Relaxed structures from a DFT study of interstitial H near the interface of amorphous Al2O3 on amorphous InGaZn4O7

They can include metastable forms and reference structures, such as a clean host or a free molecule. Learned potentials proposed many of the starting structures, and made any amorphous part.

A periodic cell (Al104Ga22HIn22O310Zn88, charge -1), relaxed in HSE06:
547
Lattice="11 11 0 -11 11 0 0 0 25.5228" pbc="T T T"
Zn 3.501 4.329 0.004
Al 3.627 12.334 0.045
Zn 3.56 15.382 0.029
Zn 0.802 1.544 0.109
O -2.405 7.769 0.19
Zn 0.581 12.337 0.186
O 5.508 14.855 0.169
O -2.476 18.711 0.176
Al -0.406 4.659 0.347
Zn 2.3 6.958 0.31
Al -0.357 15.558 0.349
Zn -0.45 7.91 0.44
Zn -5.908 8.673 0.395
Zn 5.061 8.707 0.368
Zn 2.204 17.995 0.392
Zn -0.524 18.844 0.433
Ga -4.424 11.476 0.47
Ga 6.657 11.486 0.511
O -4.003 9.704 0.553
O 7.031 9.729 0.578
In -3.547 16.796 0.629
In -3.471 5.85 0.673
O -7.804 8.885 0.737
O 3.165 8.834 0.756
H -4.931 15.614 1.103
O 3.052 5.601 1.382
O -4.992 7.216 1.421
O 5.939 7.322 1.408
Zn 8.712 13.273 1.355
O 3.015 16.618 1.406
O -6.943 12.865 1.478
Zn -2.327 13.058 1.51
O 3.99 12.836 1.701
O -0.451 1.569 1.755
O -0.466 12.472 1.856
O -3.175 3.946 2.026
O -0.134 4.507 2.115
O 0.883 7.586 2.104
In 7.734 8.389 2.115
In -3.226 8.465 2.103
O -4.18 12.243 2.098
O 6.924 12.345 2.112
O -0.086 15.449 2.126
O 0.929 18.569 2.121
In 5.773 14.171 2.253
Zn 4.518 6.484 2.384
In -5.157 14.179 2.356
O -3.015 14.578 2.406
Zn 4.474 17.503 2.366
Zn 1.413 5.686 2.54
O -2.576 17.425 2.502
O -2.385 6.573 2.558
Zn -8.569 8.917 2.574
Zn 2.4 8.867 2.615
Zn 10.72 10.859 2.621
Zn 1.396 16.656 2.571
Zn -0.198 10.835 2.834
Ga -7.842 12.013 2.825
O -9.276 10.723 2.903
O -1.415 20.29 2.906
O -1.433 9.341 2.968
Zn 0.382 2.777 3.127
O 1.748 10.648 3.088
Ga 3.1 11.943 3.066
Zn 0.349 13.772 3.179
O 4.917 15.859 3.289
O 4.885 4.886 3.398
In -2.031 4.806 3.61
Zn -0.474 7.681 3.554
O -7.172 7.913 3.603
O 3.826 7.9 3.63
O 7.016 9.571 3.643
Zn -0.369 18.743 3.595
O 2.252 2.446 3.695
O -4.011 9.55 3.656
In -2.023 15.793 3.693
O -6.617 11.025 3.779
O 2.222 13.434 3.808
O 4.462 11.009 3.854
Zn -4.687 11.582 3.851
Zn 6.368 11.634 3.86
O 1.978 5.45 4.432
Zn -5.679 8.91 4.44
Zn 5.318 8.944 4.437
O -5.467 13.508 4.399
O 5.591 13.534 4.363
O 2.019 16.472 4.448
In 3.468 3.839 4.637
Ga -2.327 10 4.611
Ga 8.702 9.997 4.558
In 3.486 14.85 4.622
O -0.752 3.379 4.665
O 10.309 11.168 4.675
Zn -5.204 5.712 4.813
O -0.694 11.141 4.811
O -0.701 14.374 4.771
O 0.95 8.363 4.882
Zn -9.865 10.443 4.932
Zn -5.212 16.725 4.896
O -0.971 17.323 4.945
O 1.011 19.462 4.898
O -1.022 6.297 5.012
Zn 2.64 7.296 5.075
Zn 2.665 18.32 5.078
O -3.387 5.006 5.267
Zn 1.045 10.307 5.25
O -3.309 11.415 5.35
O 7.731 11.398 5.367
O -3.37 16.039 5.368
O -4.631 7.357 5.571
O 6.389 7.389 5.582
In 0.408 4.824 5.716
Zn -6.753 11.495 5.659
Zn 4.301 11.476 5.734
In 0.449 15.853 5.743
O -2.052 8.617 5.797
O -2.002 19.627 5.767
Ga -2.849 6.848 5.896
Zn 9.449 12.528 5.902
Zn -1.545 12.574 5.919
Ga -2.834 17.874 5.919
O -6.349 15.617 6.123
O 4.678 15.643 6.07
O 5.11 9.739 6.207
O -5.926 9.755 6.168
O -8.605 11.203 6.183
O 2.449 11.241 6.228
In -4.546 14.212 6.202
In 6.481 14.227 6.179
In -0.233 7.929 6.603
In -0.185 19.009 6.607
O 1.805 3.559 6.665
O 1.86 14.602 6.695
O 3.268 7.724 6.852
Zn -4.38 10.818 6.891
Zn 6.668 10.79 6.91
O 3.279 18.717 6.858
Zn 1.519 1.635 7.04
O -5.646 12.448 7.009
O 5.416 12.454 7.037
Zn 1.541 12.687 7.023
O 8.22 13.458 7.134
Zn 5.355 8.126 7.239
Zn -5.655 8.153 7.235
O -2.809 13.43 7.155
O 0.578 6.147 7.414
Zn -8.217 9.592 7.423
Zn 2.809 9.586 7.448
O 0.58 17.19 7.406
O 0.764 9.483 7.471
O -0.299 1.429 7.59
O -0.271 12.493 7.605
O -2.251 6.894 7.727
O -2.241 17.917 7.741
O 0.813 20.356 7.72
Zn 4.699 5.099 8.001
Zn 4.699 16.134 7.953
Zn 2.347 6.78 8.235
O -4.726 15.034 8.22
O 6.266 15.045 8.185
Zn 2.335 17.823 8.263
O -4.245 9.643 8.428
Zn -1.292 2.844 8.539
Ga 1.973 3.824 8.518
O 5.612 6.748 8.549
O -5.384 6.765 8.54
O 6.789 9.639 8.457
Zn -1.289 13.87 8.547
Ga 2 14.844 8.547
Zn 0.055 10.843 8.635
Zn -6.758 12.178 8.573
Zn 4.251 12.188 8.579
Zn 0.057 21.824 8.678
Zn -3.686 5.631 8.836
Zn -3.989 13.357 8.815
Zn 6.999 13.364 8.791
Zn -3.67 16.631 8.829
Zn -0.75 5.716 8.945
O -7.155 10.296 8.922
O 3.86 10.304 8.932
O -8.442 13.11 8.893
O 2.582 13.13 8.922
Zn -0.73 16.741 8.945
O 3.112 5.111 9.121
In -2.674 8.516 9.111
O 3.146 16.132 9.122
In 8.357 8.514 9.151
O -2.208 4.465 9.342
O 0.394 3.995 9.408
O 0.423 15.04 9.433
O -2.185 15.477 9.353
O -1.492 10.129 9.676
O 9.511 10.133 9.727
O 2.366 7.743 9.851
O -5.309 12.407 9.935
O 5.692 12.414 9.941
O 2.431 18.69 9.929
Zn -5.296 10.246 10.087
Zn 5.712 10.238 10.091
O 8.562 13.041 10.081
O -2.423 13.051 10.089
O -0.536 7.12 10.261
O -9.819 10.979 10.293
O 1.181 10.971 10.251
O -0.526 18.118 10.289
O -3.455 7.107 10.406
Zn -5.471 7.288 10.401
Zn 5.548 7.275 10.409
O -3.445 18.095 10.423
In -8.147 9.614 10.687
In 2.856 9.616 10.688
Ga -2.425 11.371 10.813
Ga 8.562 11.376 10.84
In -8.84 12.697 10.99
In 2.147 12.698 10.992
Ga -2.578 3.682 11.101
Ga 1.1 7.262 11.057
Ga -2.566 14.689 11.116
Ga 1.107 18.264 11.091
Zn 3.475 5.101 11.239
O 4.765 8.838 11.244
Zn 3.473 16.128 11.225
O -6.224 8.858 11.251
Zn 0.4 4.396 11.373
Zn -0.211 9.968 11.373
O -3.819 10.397 11.364
O 7.171 10.392 11.385
Ga -5.585 13.471 11.4
Ga 5.404 13.48 11.397
O -4.382 14.892 11.377
O 6.606 14.9 11.359
Zn 0.409 15.416 11.398
Zn -0.209 20.987 11.427
O -7.287 14.18 11.488
O 3.708 14.199 11.531
Zn -2.01 6.967 11.716
Zn -2.004 17.955 11.739
O -1.405 4.937 11.838
O -7.5 11.316 11.818
O 3.481 11.319 11.82
O -1.399 15.939 11.87
O 1.705 5.765 12.041
O 4.953 6.136 11.95
O -6.054 6.159 11.954
O 1.198 8.815 12.031
O 1.711 16.775 12.09
O 1.2 19.818 12.057
O 0.728 2.659 12.154
O -1.197 11.422 12.159
O 9.782 11.434 12.194
O 0.724 13.665 12.158
O -1.604 8.665 12.638
O -1.594 19.648 12.668
Zn -4.532 5.306 12.777
Zn -4.524 16.299 12.8
O -2.545 2.649 12.899
O -2.53 13.638 12.909
Zn 4.724 7.843 12.981
Zn -6.272 7.869 12.988
Zn -3.263 9.597 13.029
Zn 7.74 9.574 13.036
Ga -0.815 1.989 13.133
O -5.364 12.638 13.14
O 5.625 12.635 13.137
Ga -0.81 12.966 13.11
Al -6.876 11.542 13.419
Al 4.108 11.547 13.421
O -3.009 6.246 13.612
O -3 17.243 13.64
Zn 0.014 8.601 13.675
Zn 0.022 19.579 13.708
Zn -1.343 5.292 13.786
Zn -1.328 16.303 13.826
O 2.989 7.541 13.865
O 3.019 18.556 13.92
Al 1.986 6.076 14.017
Zn 1.565 2.697 14.145
O -4.66 8.342 14.116
O 6.324 8.321 14.11
Ga -3.881 13.426 14.131
Ga 7.104 13.427 14.117
Zn -6.686 14.255 14.108
Zn 4.289 14.271 14.059
Al 2.019 17.094 14.06
O 2.727 4.436 14.216
O 0.199 6.691 14.199
Zn 1.545 13.723 14.171
O 4.213 9.998 14.335
O -7.815 12.67 14.277
O 3.167 12.681 14.271
O 6.167 15.073 14.334
O 2.724 15.454 14.268
O 0.243 17.686 14.289
O 0.184 1.265 14.437
O -0.452 3.753 14.381
O -6.773 10.004 14.352
O 0.179 12.268 14.429
O -0.438 14.769 14.421
O -4.819 15.067 14.358
O 7.203 10.62 14.623
O -3.791 10.653 14.621
O 1.226 9.649 14.828
O 1.232 20.646 14.833
Al 2.839 8.93 14.926
Al -3.435 7.325 14.97
Al -8.15 8.953 14.973
Al -3.449 18.323 14.995
Al -5.215 9.781 15.27
Al 5.769 9.758 15.258
Al -10.641 11.008 15.562
Al 0.356 11.018 15.559
O -1.959 7.839 15.834
O -3.217 12.902 15.792
O 7.772 12.874 15.77
O 1.775 6.003 15.943
O -2.004 18.861 15.883
O 4.328 5.7 15.992
Al 0.149 6.729 16.025
O -1.299 10.441 15.965
O 9.71 10.439 15.98
Al -2.888 11.197 16
Al 8.109 11.168 15.993
O 4.35 16.706 16.038
O 1.862 17.046 16.044
Al -0.239 3.795 16.1
Al 2.935 4.457 16.124
Al -0.238 14.801 16.139
Al -5.121 15.779 16.076
Al 5.882 15.78 16.05
Al 0.227 17.73 16.114
O -4.162 6.373 16.241
O -6.421 14.248 16.186
O 4.576 14.248 16.162
Al 2.979 15.438 16.173
O -4.204 17.373 16.243
O 1.49 3.249 16.253
O 1.494 14.278 16.284
O -0.932 5.434 16.559
O 3.165 8.42 16.566
O -7.841 8.487 16.631
O -5.672 11.18 16.573
O 5.318 11.163 16.557
O -0.883 16.45 16.626
O -4.659 8.908 16.71
O 6.301 8.883 16.705
O -3.632 4.151 16.951
O 0.318 8.204 17.045
Al -1.28 8.979 16.962
O -3.617 15.165 16.998
Al -1.279 19.982 16.994
O -10.063 11.51 17.061
O 0.899 11.558 17.057
Al 4.834 12.783 17.11
O 0.331 19.23 17.094
O -1.165 2.878 17.207
Al -6.178 12.787 17.151
O -1.164 13.902 17.26
Al 3.509 6.51 17.392
Al 3.458 17.51 17.415
Al 1.618 1.986 17.529
Al -2.511 5.399 17.492
Al 1.613 13.011 17.544
Al 7.954 13.549 17.506
Al -3.063 13.549 17.556
Al -2.453 16.365 17.566
O -3.279 11.018 17.738
O 7.721 10.958 17.729
Al 6.409 7.448 17.802
Al -4.608 7.475 17.808
Al 1.906 8.67 17.805
O 3.023 4.766 17.889
O 3.281 12.536 17.94
Al 1.915 19.732 17.89
Al 6.057 10.228 17.978
Al -4.938 10.259 17.998
O -7.729 12.517 17.98
O 3.066 15.735 17.956
O 6.165 13.332 18.201
O -4.856 13.344 18.254
O 5.011 6.546 18.428
O -6.018 6.596 18.447
O -3.252 6.605 18.568
O 2.404 7.217 18.591
O -3.237 17.59 18.586
O 2.37 18.227 18.633
O -1.534 9.434 18.659
O -1.503 20.431 18.701
O 2.201 10.049 18.819
O 1.059 2.955 18.895
O 1.086 13.941 18.939
O -1.88 4.57 19.035
O -8.798 10.084 18.964
O 8.79 12.874 19.044
Al -0.833 3.083 19.052
O -5.002 8.828 19.089
O 5.978 8.808 19.086
O -2.215 12.901 19.093
Al -0.81 14.078 19.114
O -1.845 15.575 19.118
Al -2.075 11.142 19.24
Al 8.924 11.12 19.238
Al 3.321 11.341 19.246
O 5.078 11.123 19.323
Al 2.455 4.225 19.427
O -5.927 11.122 19.352
Al -7.684 11.39 19.369
Al 2.509 15.188 19.512
Al 5.729 14.088 19.714
Al -5.343 14.083 19.771
O -4.568 4.685 20.036
O 1.088 5.322 20.018
Al -1.009 8.496 20.042
O -7.159 14.129 20.027
Al -2.83 5.613 20.125
Al -5.827 5.928 20.07
Al 5.165 5.916 20.075
O 0.716 8.418 20.111
O 3.937 14.079 20.106
O -4.585 15.667 20.063
O 1.122 16.294 20.074
Al -0.983 19.515 20.108
Al -2.835 16.625 20.169
Al 2.018 6.977 20.294
O -0.336 11.251 20.261
O 10.683 11.253 20.31
Al 2.009 17.965 20.345
O 0.74 19.441 20.251
O -1.666 6.979 20.438
Al 1.17 10.144 20.407
O -1.672 17.998 20.481
O 3.504 5.633 20.56
Al -5.955 8.628 20.563
Al 5.039 8.627 20.575
Al -9.79 10.181 20.576
O -3.26 10.833 20.555
O 7.748 10.802 20.557
O 3.563 16.539 20.63
O 2.437 11.415 20.781
O -0.543 3.066 20.883
O 3.297 8.364 20.945
Al -4.915 11.35 20.904
Al 6.098 11.332 20.86
O -0.478 14.024 20.949
O -7.668 8.279 20.961
O -8.492 11.455 20.976
O 5.91 13.058 21.137
O -5.133 7.14 21.179
O 5.839 7.134 21.191
O -5.316 13.029 21.192
Al 0.537 4.364 21.348
Al 0.555 15.363 21.428
Al -0.329 1.48 21.643
O -1.498 9.171 21.617
O -5.705 9.967 21.667
O 5.298 9.972 21.658
Al -0.259 12.423 21.668
O -1.52 20.171 21.675
Al 4.266 13.61 21.842
Al -7.042 13.695 21.803
O 2.158 3.766 21.985
O -2.598 5.513 21.995
O 2.169 14.746 22.036
O -2.638 16.529 22.027
O 1.806 6.672 22.094
O 1.837 17.605 22.139
Al -1.966 7.272 22.162
Al -2.589 10.479 22.209
Al 8.398 10.493 22.234
Al -1.982 18.28 22.211
O 0.95 10.049 22.342
Al 3.244 5.386 22.438
O -10.082 10.113 22.491
O -1.754 12.102 22.535
O 9.182 12.134 22.5
O -6.349 15.187 22.539
Al 3.272 16.3 22.503
Al 2.348 11.313 22.57
Al -7.987 8.02 22.735
Al 2.945 8.105 22.71
O 3.961 12.136 22.765
O 4.708 15.044 22.825
O 0.911 1.752 22.895
O -0.172 4.786 22.932
Al -8.773 11.422 22.895
O 1.066 12.599 22.929
O -3.347 7.872 23.011
O -4.154 11.285 22.965
O 6.819 11.319 22.99
O -0.231 15.804 22.967
O 4.164 6.864 23.125
Al -5.009 7.153 23.072
Al 5.936 7.156 23.097
O 7.614 7.824 23.082
O -7.264 12.452 23.078
O 4.226 17.766 23.136
O -0.565 7.481 23.244
Al -2.04 4.576 23.346
O -3.435 14.325 23.32
Al -2.066 15.554 23.346
O -0.566 18.48 23.283
Al -0.386 9.293 23.356
O -7.647 9.735 23.416
Al -5.873 10.347 23.424
Al 5.072 10.551 23.383
O 7.559 14.38 23.412
Al -0.408 20.294 23.445
O 3.248 9.852 23.474
Al 7.878 12.658 23.546
Al 0.827 6.381 23.631
Al -3.095 12.616 23.57
Al 1.377 3.398 23.741
Al -5.059 15.07 23.742
Al 0.819 17.338 23.661
Al 1.629 14.256 23.772
O -2.039 9.916 23.869
O 8.931 9.928 23.905
O 2.255 5.115 24.022
Al 6.035 15.191 24.012
O -5.204 8.76 24.099
O 5.749 8.861 24.084
O 2.266 16.061 24.083
O -4.49 5.849 24.219
O 1.921 7.879 24.189
O -4.631 16.721 24.186
O 1.957 18.825 24.203
Al -3.274 8.844 24.549
Al 7.673 8.861 24.57
O 2.99 13.715 24.779
Al -8.873 9.542 24.915
O -8.843 11.332 24.909
O 0.021 3.226 24.986
Al 2.105 9.572 24.991
O -5.953 11.285 24.997
O -5.927 14.164 24.975
O 2.455 2.776 25.055
O -1.979 4.906 25.091
O 0.29 9.54 25.064
O 5.05 11.389 25.089
Al -7.125 12.687 25.058
O 0.357 14.148 25.084
O -1.972 15.725 25.13
O 0.298 20.434 25.148
O -2.993 12.427 25.289
O 7.996 12.474 25.261
O 0.368 6.167 25.408
O 0.33 17.119 25.431
O 2.186 11.306 25.507
